Relaxed point defects in W3S5Se (Cmc21)

Each is one defect in a periodic cell, named by the atoms that it adds and removes. Nearby atoms may have rearranged, and its site needn't be the most stable one. Unless it was free, the lattice is the bulk crystal's, which may come from another functional.

One interstitial H atom (HS30Se6W18, charge -1), loosely relaxed in r2SCAN+rVV10:
55
Lattice="-9.5695 0 0 -4.7848 -8.2879 0 0 0 12.6419" pbc="T T T"
S -12.724 -7.385 1.628
S -6.35 -7.385 1.627
S -11.137 -4.626 1.63
S -7.936 -4.626 1.629
S -6.349 -1.859 1.627
S -3.147 -1.867 1.619
S -9.541 -7.384 1.663
S -4.756 -4.621 1.662
S -9.531 -1.852 1.663
W -11.155 -6.456 3.197
W -7.934 -6.458 3.189
W -4.758 -6.486 3.188
W -9.543 -3.72 3.183
W -6.371 -3.689 3.191
W -3.146 -3.694 3.185
W -4.753 -0.962 3.188
W -7.928 -0.928 3.195
W -1.582 -0.932 3.186
S -12.73 -7.384 4.747
S -6.348 -7.384 4.74
S -11.131 -4.616 4.741
S -7.944 -4.623 4.74
S -6.342 -1.854 4.745
S -3.153 -1.862 4.74
Se -9.54 -7.389 4.902
Se -4.756 -4.623 4.901
Se -9.538 -1.861 4.901
S -7.947 -6.477 7.9
S -11.145 -6.443 7.944
S -6.348 -3.673 7.895
S -3.158 -3.692 7.936
S -7.955 -0.927 7.944
S -1.573 -0.946 7.937
S -4.756 -6.468 7.958
S -9.571 -3.685 7.969
S -4.764 -0.93 7.964
W -7.927 -4.63 9.405
W -12.715 -7.379 9.499
W -9.535 -7.353 9.487
W -6.376 -7.386 9.47
W -11.153 -4.596 9.528
W -4.773 -4.594 9.47
W -6.364 -1.863 9.488
W -3.154 -1.86 9.5
W -9.558 -1.843 9.525
S -11.139 -6.457 11.05
S -7.957 -6.417 11.015
S -6.4 -3.704 11.019
S -3.202 -3.693 11.045
S -7.945 -0.927 11.048
S -1.589 -0.92 11.054
Se -4.778 -6.45 11.192
Se -4.77 -0.923 11.202
Se -9.649 -3.622 11.336
H -10.827 -2.927 12.291

One interstitial H atom (HS80Se16W48, charge +1), loosely relaxed in r2SCAN+rVV10:
145
Lattice="-9.5695 11.0506 0 9.5695 11.0506 0 -9.5695 0 -12.6419" pbc="T T T"
S -7.975 0.882 -11.049
S -9.603 3.699 -11.021
S -6.358 3.691 -11.048
S -11.177 6.444 -11.036
S -7.974 6.449 -11.042
S -4.78 6.449 -11.004
S -15.953 9.191 -11.038
S -12.764 9.202 -11.035
S -9.575 9.206 -11
S -6.383 9.2 -11.034
S -3.186 9.201 -11.035
S -14.352 11.965 -11.01
S -11.171 11.963 -11.035
S -7.975 11.962 -11.035
S -4.787 11.968 -11.001
S -1.607 11.958 -11.043
S -12.751 14.726 -11.038
S -9.57 14.728 -11.004
S -6.387 14.723 -11.037
S -3.198 14.727 -11.036
S -11.167 17.486 -11.037
S -7.974 17.485 -11.037
S -4.789 17.491 -11.004
S -9.573 20.247 -11.006
W -6.376 1.831 -9.472
W -7.961 4.635 -9.473
W -4.769 4.59 -9.476
W -9.573 7.341 -9.475
W -12.751 7.373 -9.471
W -6.392 7.367 -9.471
W -3.168 7.372 -9.472
W -14.362 10.108 -9.475
W -11.185 10.131 -9.471
W -7.96 10.131 -9.471
W -4.784 10.105 -9.475
W -1.606 10.13 -9.471
W -12.748 12.896 -9.471
W -9.572 12.867 -9.475
W -6.396 12.892 -9.471
W -3.173 12.896 -9.471
W -0.026 12.856 -9.477
W -4.792 15.63 -9.475
W -11.176 15.655 -9.471
W -7.96 15.656 -9.472
W -1.628 15.666 -9.471
W -9.571 18.389 -9.475
W -6.396 18.414 -9.471
W -7.96 21.163 -9.473
H -7.987 2.767 -9.446
S -6.352 3.695 -7.904
S -3.186 3.678 -7.915
S -11.173 6.447 -7.915
S -7.979 6.449 -7.911
S -1.594 6.437 -7.916
S -12.769 9.204 -7.917
S -6.38 9.203 -7.918
S -3.19 9.203 -7.917
S 1.59 11.931 -7.903
S -11.168 11.965 -7.917
S -7.98 11.964 -7.917
S -1.603 11.961 -7.91
S -6.384 14.725 -7.916
S -3.203 14.728 -7.915
S -7.979 17.486 -7.916
S -6.381 20.244 -7.915
Se -4.781 6.444 -7.755
Se -9.576 9.202 -7.757
Se -0.006 9.19 -7.754
Se -4.789 11.962 -7.757
Se -9.571 14.723 -7.756
Se -4.791 17.486 -7.755
Se -14.354 11.96 -7.749
Se -0.03 14.741 -7.745
S -3.188 1.847 -4.716
S -4.785 4.604 -4.682
S -1.598 4.609 -4.716
S -9.57 7.367 -4.682
S -6.383 7.371 -4.716
S -3.187 7.372 -4.716
S -0.001 7.367 -4.682
S -11.168 10.134 -4.716
S -7.972 10.135 -4.716
S -4.785 10.13 -4.683
S -1.598 10.134 -4.716
S 1.597 10.134 -4.715
S 4.784 10.13 -4.682
S -9.57 12.892 -4.682
S -6.383 12.897 -4.716
S -3.187 12.897 -4.716
S -0.001 12.892 -4.682
S 3.187 12.897 -4.715
S -7.972 15.66 -4.716
S -4.785 15.655 -4.682
S -1.599 15.66 -4.716
S 1.597 15.66 -4.716
S -6.383 18.422 -4.716
S -3.188 18.423 -4.716
W -1.613 0.914 -3.153
W -3.176 3.678 -3.152
W -0.001 3.704 -3.156
W -7.961 6.441 -3.152
W -1.613 6.439 -3.153
W 1.608 6.441 -3.152
W -4.785 6.467 -3.156
W -9.57 9.229 -3.156
W -6.398 9.202 -3.153
W -3.176 9.204 -3.152
W -0.001 9.23 -3.156
W 3.172 9.202 -3.152
W -7.961 11.966 -3.152
W -4.785 11.992 -3.156
W -1.613 11.964 -3.153
W 1.608 11.966 -3.152
W 4.784 11.992 -3.156
W -6.398 14.727 -3.153
W -3.176 14.729 -3.152
W 3.171 14.727 -3.153
W -0.001 14.755 -3.156
W -4.785 17.518 -3.156
W -1.613 17.49 -3.153
W -3.176 20.254 -3.152
S -1.594 4.607 -1.599
S 1.594 4.607 -1.599
S -6.378 7.369 -1.599
S -3.191 7.37 -1.599
S 3.191 7.369 -1.599
S -7.975 10.132 -1.6
S -1.593 10.132 -1.599
S 1.594 10.132 -1.599
S -6.378 12.895 -1.599
S -3.191 12.895 -1.599
S 3.191 12.895 -1.599
S 6.379 12.895 -1.599
S -1.594 15.657 -1.599
S 1.594 15.657 -1.599
S -3.191 18.42 -1.599
S -1.594 21.182 -1.599
Se 0.001 1.846 -1.441
Se -4.784 4.609 -1.441
Se 0.001 7.372 -1.441
Se -4.784 10.134 -1.441
Se 4.786 10.134 -1.44
Se 0.001 12.897 -1.44
Se -4.783 15.66 -1.441
Se 0.001 18.422 -1.441

One interstitial H atom (HS80Se16W48, atomic moments summing to 0.9 μB), loosely relaxed in r2SCAN+rVV10:
145
Lattice="-9.5695 11.0506 0 9.5695 11.0506 0 -9.5695 0 -12.6419" pbc="T T T"
S -7.944 0.892 -11.062
S -11.175 6.472 -11.057
S -9.569 3.682 -10.996
S -6.391 3.672 -11.027
S -7.98 6.44 -11.028
S -4.794 6.439 -10.995
S -15.957 9.201 -11.026
S -12.763 9.205 -11.026
S -9.571 9.21 -10.992
S -6.386 9.202 -11.029
S -3.195 9.192 -11.03
S -1.608 11.927 -11.044
S -14.356 11.97 -10.993
S -11.17 11.964 -11.029
S -7.974 11.967 -11.028
S -4.786 11.97 -10.999
S -12.764 14.725 -11.03
S -9.579 14.73 -10.997
S -6.397 14.729 -11.03
S -3.232 14.745 -11.046
S -11.176 17.485 -11.029
S -7.979 17.489 -11.029
S -4.797 17.504 -10.997
S -9.572 20.245 -10.995
W -6.404 1.835 -9.464
W -7.957 4.611 -9.466
W -4.792 4.576 -9.468
W -11.226 4.687 -9.468
W -9.582 7.342 -9.468
W -12.743 7.373 -9.464
W -6.401 7.37 -9.464
W -3.181 7.365 -9.465
W -14.36 10.108 -9.467
W -11.183 10.135 -9.464
W -7.958 10.137 -9.465
W -4.787 10.108 -9.469
W -1.613 10.111 -9.465
W 1.607 10.138 -9.464
W 0.057 12.789 -9.471
W -12.743 12.896 -9.465
W -9.574 12.87 -9.468
W -6.393 12.897 -9.465
W -3.187 12.899 -9.466
H -1.542 13.844 -9.451
W -4.81 15.647 -9.469
W -11.187 15.655 -9.465
W -7.97 15.659 -9.465
W -9.576 18.386 -9.468
W -6.402 18.422 -9.464
S -6.389 3.674 -7.912
S -3.198 3.676 -7.909
S -7.984 6.44 -7.911
S -1.603 6.436 -7.911
S -11.17 6.47 -7.882
S -12.767 9.207 -7.911
S -6.382 9.204 -7.911
S -3.199 9.194 -7.909
S -1.603 11.929 -7.896
S 1.617 11.946 -7.877
S -11.166 11.967 -7.91
S -7.978 11.969 -7.912
S -6.394 14.732 -7.91
S -3.236 14.748 -7.895
S -7.983 17.489 -7.91
S -6.386 20.254 -7.911
Se -4.796 6.433 -7.751
Se -9.572 9.206 -7.753
Se -14.356 11.965 -7.751
Se -9.581 14.725 -7.75
Se -0.007 14.724 -7.756
Se -0.005 9.188 -7.75
Se -4.786 11.965 -7.748
Se -4.798 17.499 -7.749
S -3.19 1.848 -4.71
S -4.789 4.605 -4.677
S -1.601 4.61 -4.71
S -9.573 7.368 -4.678
S -6.386 7.372 -4.711
S -3.19 7.373 -4.712
S -0.004 7.368 -4.678
S -11.171 10.134 -4.71
S -7.975 10.136 -4.71
S -4.787 10.13 -4.676
S -1.6 10.134 -4.712
S 1.595 10.135 -4.712
S 4.781 10.131 -4.677
S -9.573 12.893 -4.677
S -6.386 12.897 -4.71
S -3.189 12.899 -4.71
S -0.003 12.893 -4.677
S 3.184 12.897 -4.711
S -7.975 15.661 -4.711
S -4.789 15.656 -4.678
S -1.601 15.66 -4.711
S 1.594 15.661 -4.712
S -6.386 18.423 -4.71
S -3.191 18.424 -4.711
W -4.788 6.468 -3.151
W -9.573 9.23 -3.15
W -0.003 9.23 -3.15
W 4.782 11.993 -3.15
W -0.003 14.756 -3.15
W -4.788 17.518 -3.15
W -1.616 0.914 -3.147
W -3.179 3.68 -3.146
W -0.003 3.705 -3.15
W -1.616 6.44 -3.147
W 1.605 6.442 -3.147
W -6.4 9.202 -3.147
W -3.178 9.203 -3.147
W 3.169 9.203 -3.147
W -7.964 11.967 -3.145
W -4.788 11.993 -3.15
W -1.615 11.964 -3.147
W 1.606 11.966 -3.147
W -6.401 14.727 -3.147
W -3.179 14.73 -3.146
W 3.168 14.728 -3.147
W -1.616 17.49 -3.148
W 1.605 17.492 -3.147
W -3.179 20.255 -3.146
S -1.596 4.608 -1.593
S 1.591 4.608 -1.592
S -6.381 7.37 -1.593
S -3.193 7.37 -1.593
S 3.188 7.37 -1.593
S -7.978 10.132 -1.593
S -1.596 10.132 -1.593
S 1.592 10.133 -1.592
S -6.381 12.896 -1.592
S -3.192 12.896 -1.593
S 3.188 12.895 -1.593
S 6.376 12.896 -1.593
S -1.596 15.658 -1.593
S 1.592 15.658 -1.593
S -3.193 18.42 -1.593
S -1.596 21.183 -1.593
Se -0.002 1.847 -1.433
Se -4.788 4.611 -1.434
Se -0.002 7.373 -1.432
Se -4.786 10.135 -1.434
Se 4.783 10.135 -1.434
Se -0.001 12.898 -1.433
Se -4.787 15.66 -1.433
Se -0.002 18.423 -1.434
